Relaxed point defects in Cu2CdGeSe2S2 (C2)

Each is one defect in a periodic cell, named by the atoms that it adds and removes. Nearby atoms may have rearranged, and its site needn't be the most stable one. Unless it was free, the lattice is the bulk crystal's, which may come from another functional.

Ge in place of one Cu atom (Cd6Cu11Ge7S12Se12, charge +3), loosely relaxed in r2SCAN:
48
Lattice="3.4944 -8.4396 5.017 3.4944 8.4396 5.017 -5.103 0 10.0607" pbc="T T T"
S 0.608 1.327 2.016
Cu 1.145 -2.802 3.616
Cu 1.224 2.81 3.621
Se -0.535 -1.258 4.37
Cd 3.486 0.058 5.132
Cd 3.385 5.515 5.096
Se 1.479 -4.063 5.663
Se 1.439 1.581 5.705
Cu -0.233 -0.014 6.422
S 4.051 -1.5 7.038
S -1.974 1.318 7.053
S 4.053 4.094 7.059
Ge 2.222 -2.742 7.509
Ge 2.193 2.892 7.552
S 0.366 -1.529 7.993
S 0.361 4.128 8.053
Cu 4.605 -0.008 8.647
Cu -1.427 2.835 8.62
Cu -1.31 -2.89 8.716
Se 2.977 -4.091 9.335
Se -3.112 -1.313 9.355
Se 2.94 1.578 9.391
Cd 0.972 -5.648 10.037
Cd 1.053 -0.124 9.97
Cd 0.934 5.6 10.052
Se 4.935 -1.27 10.69
Se -1.016 1.578 10.691
Se -1.095 -4.125 10.761
Cu 3.255 -2.877 11.42
Ge -2.735 0.009 11.363
Cu 3.258 2.831 11.44
S 1.545 -1.482 12.061
S 1.505 4.139 12.088
Ge -0.365 -8.263 12.499
Ge -0.247 -2.758 12.5
Ge 5.655 -0.009 12.558
Ge -0.307 2.946 12.681
S 3.918 1.341 13.017
S -2.165 4.153 13.047
S -2.191 -1.48 13.07
Cu 2.192 0.003 13.659
Se 0.416 -4.005 14.416
Se 0.442 1.525 14.418
Cd -1.614 -5.574 15.003
Se 2.43 -1.24 15.751
Cu 0.721 -2.784 16.49
Cu 0.678 2.74 16.502
S 1.286 1.295 18.127

Ge in place of one Cu atom (Cd6Cu11Ge7S12Se12, charge +1), relaxed in r2SCAN:
48
Lattice="3.4944 -8.4396 5.017 3.4944 8.4396 5.017 -5.103 0 10.0607" pbc="T T T"
S 0.234 1.694 2.019
Cu 1.157 -2.834 3.597
Cu 1.162 2.856 3.72
Se -0.485 -1.185 4.283
Cd 3.487 5.602 5.02
Cd 3.55 -0.013 5.123
Se 1.375 -4.026 5.702
Se 1.489 1.531 5.7
Cu -0.231 -0.045 6.407
S -1.968 1.308 6.991
S 4.077 4.122 7.016
S 4.089 -1.545 7.069
Ge 2.135 -8.27 7.527
Ge 2.224 -2.739 7.533
Ge 2.239 2.893 7.521
S 0.392 -1.499 8.026
S 0.417 4.125 8.034
Cu -1.288 -2.901 8.634
Cu 4.668 -0.029 8.644
Cu -1.312 2.758 8.585
Se -3.053 -1.306 9.262
Se 2.934 -4.019 9.419
Se 2.976 1.55 9.355
Cd 0.939 -5.637 10.002
Cd 1.014 -0.089 10.042
Cd 1.014 5.64 10.018
Se -1.062 -4.077 10.745
Se 4.998 -1.232 10.72
Se -1.02 1.541 10.707
Cu 3.229 2.778 11.432
Cu 3.301 -2.806 11.471
Ge -2.957 0.006 11.57
S 1.488 4.118 12.041
S 1.537 -1.508 12.089
Ge -0.325 -8.331 12.482
Ge -0.205 -2.828 12.589
Ge -0.338 2.911 12.6
S 3.769 1.313 13.062
S -2.185 4.115 13.073
S -1.999 -1.697 13.296
Cu 2.074 -0.047 13.716
Se 0.51 -4.165 14.418
Se 0.408 1.563 14.408
Cd -1.723 -5.483 14.883
Se 2.427 -1.305 15.731
Cu 0.709 -2.874 16.458
Cu 0.725 2.791 16.472
S 1.317 1.281 18.048

Ge in place of one Cu atom (Cd6Cu11Ge7S12Se12, charge +2, atomic moments summing to 0.8 μB), relaxed in r2SCAN:
48
Lattice="3.4944 -8.4396 5.017 3.4944 8.4396 5.017 -5.103 0 10.0607" pbc="T T T"
S 0.442 1.46 2.046
Cu 1.13 -2.825 3.631
Cu 1.204 2.829 3.668
Se -0.532 -1.234 4.349
Cd 3.513 0.026 5.136
Cd 3.418 5.559 5.061
Se 1.442 -4.064 5.696
Se 1.466 1.56 5.712
Cu -0.229 -0.021 6.418
S -1.979 1.306 7.022
S 4.064 4.113 7.038
S 4.075 -1.525 7.055
Ge 2.228 -2.741 7.527
Ge 2.216 2.902 7.537
S 0.398 -1.498 8.012
S 0.387 4.137 8.035
Cu 4.64 -0.011 8.634
Cu -1.383 2.814 8.582
Cu -1.274 -2.882 8.678
Se -3.1 -1.345 9.259
Se 2.962 -4.066 9.376
Se 2.969 1.573 9.366
Cd 0.947 -5.639 10.03
Cd 1.047 -0.094 10.011
Cd 0.956 5.607 10.049
Se 4.953 -1.239 10.705
Se -0.964 1.619 10.666
Se -1.091 -4.092 10.754
Cu 3.267 -2.84 11.437
Ge -2.78 0.007 11.419
Cu 3.249 2.793 11.435
S 1.519 -1.505 12.07
S 1.519 4.134 12.076
Ge -0.355 -8.306 12.479
Ge -0.258 -2.789 12.559
Ge 5.641 0.065 12.566
Ge -0.31 2.943 12.631
S 3.839 1.319 13.049
S -2.17 4.137 13.055
S -2.116 -1.605 13.218
Cu 2.105 -0.015 13.665
Se 0.448 -4.085 14.422
Se 0.411 1.551 14.404
Cd -1.658 -5.565 14.979
Se 2.42 -1.261 15.718
Cu 0.73 -2.82 16.475
Cu 0.693 2.763 16.479
S 1.305 1.297 18.084

Ge in place of one Cd atom (Cd5Cu12Ge7S12Se12, charge +2), relaxed in r2SCAN:
48
Lattice="3.4944 -8.4396 5.017 3.4944 8.4396 5.017 -5.103 0 10.0607" pbc="T T T"
S 0.557 1.414 1.883
Cu 1.158 -2.841 3.63
Cu 1.201 2.796 3.561
Se -0.505 -1.212 4.322
Se 1.613 -4.17 5.618
Se 1.458 1.571 5.66
Cu -0.214 -0.02 6.421
S 4.111 -1.472 7.028
S 4.015 4.122 7.04
S -1.967 1.313 7.064
Ge 2.17 2.902 7.525
Ge 2.304 -2.722 7.551
Ge -3.772 0.077 7.594
S 0.413 -1.554 7.974
S 0.333 4.139 8.044
Cu -1.345 -2.84 8.673
Cu 4.696 0.036 8.653
Cu -1.416 2.803 8.7
Se 2.924 1.544 9.348
Se 2.985 -4.094 9.361
Se -3.062 -1.273 9.412
Cd 0.947 -5.668 10.046
Cd 0.948 -0.087 10.048
Cd 0.947 5.631 10.049
Se -1.087 -4.096 10.733
Se 4.956 -1.278 10.682
Se -1.029 1.542 10.747
Cu 3.236 -2.845 11.424
Cu -2.805 0.034 11.444
Cu 3.308 2.8 11.394
S 1.484 -1.553 12.125
S 1.564 4.14 12.054
Ge -0.406 -2.722 12.54
Ge 5.668 0.075 12.496
Ge -0.275 2.901 12.566
S 3.862 1.31 13.031
S -2.213 -1.473 13.066
S -2.119 4.119 13.053
Cu 2.101 -0.01 13.671
Se 0.436 1.577 14.435
Se 0.286 -4.166 14.475
Ge -1.601 -5.659 15.078
Cd -1.603 0.012 15.077
Cd -1.604 5.586 15.075
Se 2.402 -1.21 15.771
Cu 0.736 -2.842 16.464
Cu 0.692 2.796 16.537
S 1.338 1.412 18.214

Ge in place of one Cd atom (Cd5Cu12Ge7S12Se12, charge +1, atomic moments summing to 0.8 μB), relaxed in r2SCAN:
48
Lattice="3.4944 -8.4396 5.017 3.4944 8.4396 5.017 -5.103 0 10.0607" pbc="T T T"
S 0.575 1.33 2.016
Cu 1.181 -2.842 3.634
Cu 1.184 2.806 3.608
Se -0.523 -1.257 4.349
Se 1.552 -4.108 5.667
Se 1.472 1.563 5.689
Cu -0.225 -0.022 6.419
S 4.079 -1.482 7.035
S -1.981 1.309 7.047
S 4.045 4.128 7.035
Ge 2.206 -8.37 7.527
Ge 2.253 -2.715 7.542
Ge 2.206 2.9 7.532
S 0.391 -1.519 8.012
S 0.361 4.127 8.029
Cu -1.362 -2.834 8.666
Cu 4.687 0.007 8.654
Cu -1.415 2.815 8.66
Se 2.965 -4.072 9.361
Se -3.077 -1.26 9.382
Se 2.958 1.561 9.37
Cd 0.949 -5.654 10.047
Cd 0.947 -0.036 10.043
Cd 0.946 5.594 10.051
Se -1.067 -4.073 10.73
Se 4.97 -1.264 10.711
Se -1.066 1.557 10.72
Cu 3.251 -2.839 11.429
Cu -2.798 0.001 11.442
Cu 3.306 2.806 11.433
S 1.505 -1.512 12.08
S 1.536 4.126 12.069
Ge -0.356 -2.71 12.544
Ge -0.311 -8.364 12.565
Ge -0.309 2.896 12.556
S -2.184 -1.485 13.061
S 3.878 1.305 13.05
S -2.149 4.122 13.059
Cu 2.111 -0.012 13.673
Se 0.353 -4.088 14.422
Se 0.421 1.57 14.408
Ge -1.589 -5.688 15.08
Cd -1.604 -0.004 15.078
Cd -1.605 5.598 15.075
Se 2.417 -1.251 15.747
Cu 0.712 -2.841 16.467
Cu 0.712 2.807 16.492
S 1.318 1.336 18.09

One Cu vacancy (Cd12Cu23Ge12S24Se24, charge -1), relaxed in r2SCAN:
95
Lattice="0.9429 8.4396 10.0473 -0.9429 8.4396 -10.0473 -12.0917 5.6264 0.0267" pbc="T T T"
Cu -4.679 11.256 -8.618
S -6.448 12.556 -8.019
S -12.458 15.335 -7.984
Ge -2.206 8.563 -7.524
Ge -8.293 11.329 -7.489
S -10.091 12.569 -7.1
S -4.081 9.752 -7.03
Cu -5.831 8.423 -6.435
Cu -11.809 11.272 -6.414
Se -1.475 7.192 -5.7
Se -7.521 9.991 -5.667
Cd -9.56 14.009 -5.09
Cd -3.493 11.224 -5.023
Se -5.501 7.183 -4.341
Se -11.56 10.008 -4.334
Se -5.511 12.815 -4.345
Se -11.544 15.635 -4.331
Cu -1.155 8.435 -3.617
Cu -7.218 11.25 -3.583
Cu -1.162 14.068 -3.595
Cu -7.257 16.886 -3.595
S -2.93 4.116 -3.011
S -8.969 6.948 -2.987
S -2.926 9.746 -2.999
S -8.991 12.572 -3.008
S -2.932 15.384 -3
S -8.986 18.217 -2.95
Ge -4.77 8.518 -2.497
Ge -10.82 11.328 -2.486
Ge -4.779 14.155 -2.507
Ge -10.822 16.968 -2.484
S -0.576 6.934 -2.016
S -6.614 9.743 -1.997
S -0.56 12.585 -1.989
S -6.624 15.383 -2.006
Cu -2.339 5.612 -1.415
Cu -2.322 11.255 -1.416
Cu -8.386 14.056 -1.407
Cu -8.31 8.371 -1.319
Se -4.058 7.169 -0.657
Se -10.072 9.974 -0.665
Se -4.036 12.821 -0.668
Se -10.085 15.633 -0.641
Cd -0.006 8.411 -0.003
Cd -6.047 11.223 0.013
Cd -6.042 16.862 0.012
Cd -12.013 19.75 0.021
Cd -6.143 5.649 0.053
Cd -12.065 8.356 0.079
Se -2.001 4.359 0.672
Se -2.015 10.003 0.672
Se -8.07 12.804 0.684
Se -2.001 15.64 0.692
Se -8.047 18.443 0.692
Se -8.178 7.149 0.756
Cu -3.721 8.429 1.417
Cu -9.781 11.219 1.406
Cu -3.704 14.068 1.423
Cu -9.755 16.886 1.444
S -5.484 9.748 2.026
S -11.533 12.553 2.036
S -5.484 15.367 2.023
S -11.523 18.209 2.039
Ge -1.284 5.699 2.511
Ge -7.341 8.513 2.484
Ge -1.268 11.345 2.504
Ge -7.33 14.14 2.524
S -3.125 6.934 3.012
S -9.169 9.757 3.031
S -3.121 12.561 3.012
S -9.17 15.374 3.026
Cu -4.9 5.623 3.609
Cu -10.946 8.428 3.611
Cu -4.886 11.242 3.614
Cu -10.932 14.051 3.623
Se -0.538 10.003 4.346
Se -0.543 4.383 4.361
Se -6.6 7.21 4.356
Se -6.585 12.817 4.371
Cd -2.562 8.42 5.026
Cd -8.599 11.219 5.049
Cd -2.536 14.049 5.024
Cd -8.604 16.857 5.048
Se -4.58 10.006 5.717
Se -10.61 12.817 5.714
Cu -0.213 11.242 6.443
Cu -6.266 14.063 6.466
Ge -3.842 11.348 7.556
Ge -9.847 14.125 7.563
S 0.403 9.747 8.023
S -5.686 12.571 8.067
Cu -1.356 8.439 8.642
Cu -7.512 11.323 8.692
Se -3.083 10.002 9.383
Se -9.104 12.947 9.457
